Relaxed structures from a DFT study of Si3Ge (P-4m2) with P on 3.12% of the Ge sites (3.8×10²⁰ cm⁻³); ordered alloy, periodic array of neutral dopants, at the undoped r2SCAN lattice

They can include metastable forms, forms that only their symmetry keeps from distorting, and reference structures, such as a clean host or a free molecule. Many lattices were held, and may come from another functional.

A doped cell (31 Ge, 1 P and 96 Si atoms), relaxed in r2SCAN on the undoped crystal's lattice:
128
Lattice="7.7711 7.7711 10.9852 7.7711 -7.7711 -10.9852 -7.7711 7.7711 -10.9852" pbc="T T T"
Si 1.945 0 -17.875
Ge 0 0 -16.475
Si 3.884 -1.942 -15.071
Si 0 1.944 -15.073
Si 3.884 1.942 -15.071
Si 1.942 -1.943 -13.731
Si -1.942 1.943 -13.731
Si 1.942 1.943 -13.731
Si 5.823 -3.879 -12.391
Si 1.941 0 -12.391
Si 5.825 0 -12.39
Si -1.94 3.885 -12.39
Si 1.94 3.885 -12.39
Si 5.823 3.879 -12.391
Ge 3.883 -3.883 -10.985
Ge 0 0 -10.985
Ge 3.882 0 -10.988
Ge -3.883 3.883 -10.985
Ge 0 3.882 -10.982
Ge 3.883 3.883 -10.985
Ge -3.898 7.771 -10.97
Ge 0 7.771 -10.98
Ge 3.898 7.771 -10.97
Si 7.771 -5.862 -9.603
Si 7.771 -1.953 -9.576
Si 3.885 -1.94 -9.581
Si 0 1.941 -9.579
Si 3.885 1.94 -9.581
Si 7.771 1.953 -9.576
Si -3.879 5.823 -9.579
Si 0 5.825 -9.58
Si 3.879 5.823 -9.579
Si 7.771 5.862 -9.603
Si 1.943 -1.942 -8.24
Si 5.828 -1.944 -8.24
Si -1.943 1.942 -8.24
Si 1.943 1.942 -8.24
Si 5.828 1.944 -8.24
Si -5.822 5.847 -8.248
Si -1.939 5.83 -8.236
Si 1.939 5.83 -8.236
Si 5.822 5.847 -8.248
Si -5.822 9.695 -8.248
Si -1.939 9.713 -8.236
Si 1.939 9.713 -8.236
Si 5.822 9.695 -8.248
Si 5.837 -3.889 -6.906
Si 9.706 -3.889 -6.906
Si 1.944 0 -6.898
Si 5.83 0 -6.897
Si 9.712 0 -6.897
Si -1.942 3.884 -6.9
Si 1.942 3.884 -6.9
Si 5.837 3.889 -6.906
Si 9.706 3.889 -6.906
Si -1.943 7.771 -6.895
Si 1.943 7.771 -6.895
Si 5.826 7.771 -6.89
Ge 7.771 -3.886 -5.493
Ge 0 0 -5.495
Ge 3.885 0 -5.492
Ge 7.771 0 -5.493
Ge -3.883 3.888 -5.493
Ge 0 3.889 -5.496
Ge 3.883 3.888 -5.493
Ge 7.771 3.886 -5.493
Ge -3.882 7.771 -5.489
Ge 0 7.771 -5.493
Ge 3.882 7.771 -5.489
Ge -3.883 11.654 -5.493
Ge 3.883 11.654 -5.493
Si 3.882 -1.935 -4.08
Si 7.771 -1.941 -4.088
Si 11.66 -1.935 -4.08
Si 0 1.945 -4.095
Si 3.882 1.935 -4.08
Si 7.771 1.941 -4.088
Si 11.66 1.935 -4.08
Si 0 5.828 -4.09
Si 3.887 5.829 -4.085
Si 7.771 5.827 -4.087
Si 0 9.714 -4.09
Si 3.887 9.713 -4.085
Si 5.827 -1.943 -2.745
Si 9.715 -1.943 -2.745
Si -1.924 1.949 -2.737
Si 1.924 1.949 -2.737
Si 5.827 1.943 -2.745
Si 9.715 1.943 -2.745
Si -1.942 5.832 -2.75
Si 1.942 5.832 -2.75
Si 5.829 5.828 -2.746
Si -1.942 9.71 -2.75
Si 1.942 9.71 -2.75
Si -1.924 13.593 -2.737
Si 1.924 13.593 -2.737
Si 1.909 0 -1.383
Si 5.819 0 -1.409
Si 9.724 0 -1.409
Si 13.634 0 -1.383
Si 1.948 3.892 -1.406
Si 5.831 3.886 -1.405
Si 9.711 3.886 -1.404
Si 1.946 7.771 -1.405
Si 5.831 7.771 -1.406
Si 1.948 11.65 -1.406
P 0 0 0
Ge 0 3.873 -0.016
Ge 3.888 3.888 0
Ge 7.771 3.889 0.003
Ge 0 7.771 -0.005
Ge 3.889 7.771 -0.003
Ge 0 11.669 -0.016
Si 3.892 1.948 1.406
Si 7.771 1.946 1.405
Si 11.65 1.948 1.406
Si 3.886 5.831 1.404
Si 7.771 5.831 1.406
Si 3.886 9.711 1.404
Si 1.943 5.827 2.745
Si 5.828 5.829 2.746
Si 1.943 9.715 2.745
Si 5.829 3.887 4.085
Si 9.713 3.887 4.085
Si 5.827 7.771 4.087
Ge 7.771 3.882 5.489
Ge 3.886 7.771 5.493
Si 7.771 5.826 6.89
